Relaxed crystal structures

Sr2ZnWO6 (P21/c), relaxed in r2SCAN+rVV10:
{"group": "P2_1/n", "cell": {"a": 5.612, "b": 5.585, "c": 7.892, "beta": 90.06}, "sites": [["Sr", "4e", 0.9972, 0.016, 0.2494], ["Zn", "2c", 0, 0.5, 0], ["W", "2b", 0.5, 0, 0], ["O", "4e", 0.0537, 0.4942, 0.2604], ["O", "4e", 0.7168, 0.2624, 0.028], ["O", "4e", 0.2398, 0.2188, 0.9723]]}

SrCaNCl (R3m), relaxed in r2SCAN+rVV10:
{"group": "R3m", "cell": {"a": 3.748, "c": 20.338}, "sites": [["Sr", "3a", 0, 0, 0.7353], ["Ca", "3a", 0, 0, 0.2758], ["N", "3a", 0, 0, 0.0012], ["Cl", "3a", 0, 0, 0.5101]]}

Sr2CdTeO6 (P21/c), relaxed in r2SCAN+rVV10:
{"group": "P2_1/n", "cell": {"a": 5.751, "b": 5.821, "c": 8.14, "beta": 90.07}, "sites": [["Sr", "4e", 0.9916, 0.0394, 0.2495], ["Cd", "2c", 0, 0.5, 0], ["Te", "2b", 0.5, 0, 0], ["O", "4e", 0.0796, 0.4757, 0.2706], ["O", "4e", 0.6861, 0.2691, 0.045], ["O", "4e", 0.2307, 0.1905, 0.9612]]}

Sr4Mg2WTeO12 (R-3), relaxed in r2SCAN+rVV10:
{"group": "R-3", "cell": {"a": 5.593, "c": 27.202}, "sites": [["Sr", "6c", 0, 0, 0.1253], ["Sr", "6c", 0, 0, 0.3753], ["Mg", "6c", 0, 0, 0.25], ["Te", "3a", 0, 0, 0], ["W", "3b", 0, 0, 0.5], ["O", "18f", 0.3201, 0.1999, 0.0405], ["O", "18f", 0.3215, 0.1969, 0.5404]]}

SrCaNCl (P21/m), relaxed in r2SCAN+rVV10:
{"group": "P2_1/m", "cell": {"a": 6.51, "b": 3.749, "c": 7.12, "beta": 107.84}, "sites": [["Sr", "2e", 0.9831, 0.25, 0.1991], ["Ca", "2e", 0.5225, 0.25, 0.8216], ["N", "2e", 0.261, 0.25, 0.0016], ["Cl", "2e", 0.7315, 0.25, 0.4923]]}

SrCaNCl (Imma), relaxed in r2SCAN+rVV10:
{"group": "Imma", "cell": {"a": 7.812, "b": 7.711, "c": 10.967}, "sites": [["Sr", "8h", 0, 0.0315, 0.2349], ["Ca", "8i", 0.2076, 0.25, 0.0219], ["N", "4a", 0, 0, 0], ["N", "4c", 0.25, 0.25, 0.25], ["Cl", "4b", 0, 0, 0.5], ["Cl", "4d", 0.25, 0.25, 0.75]]}
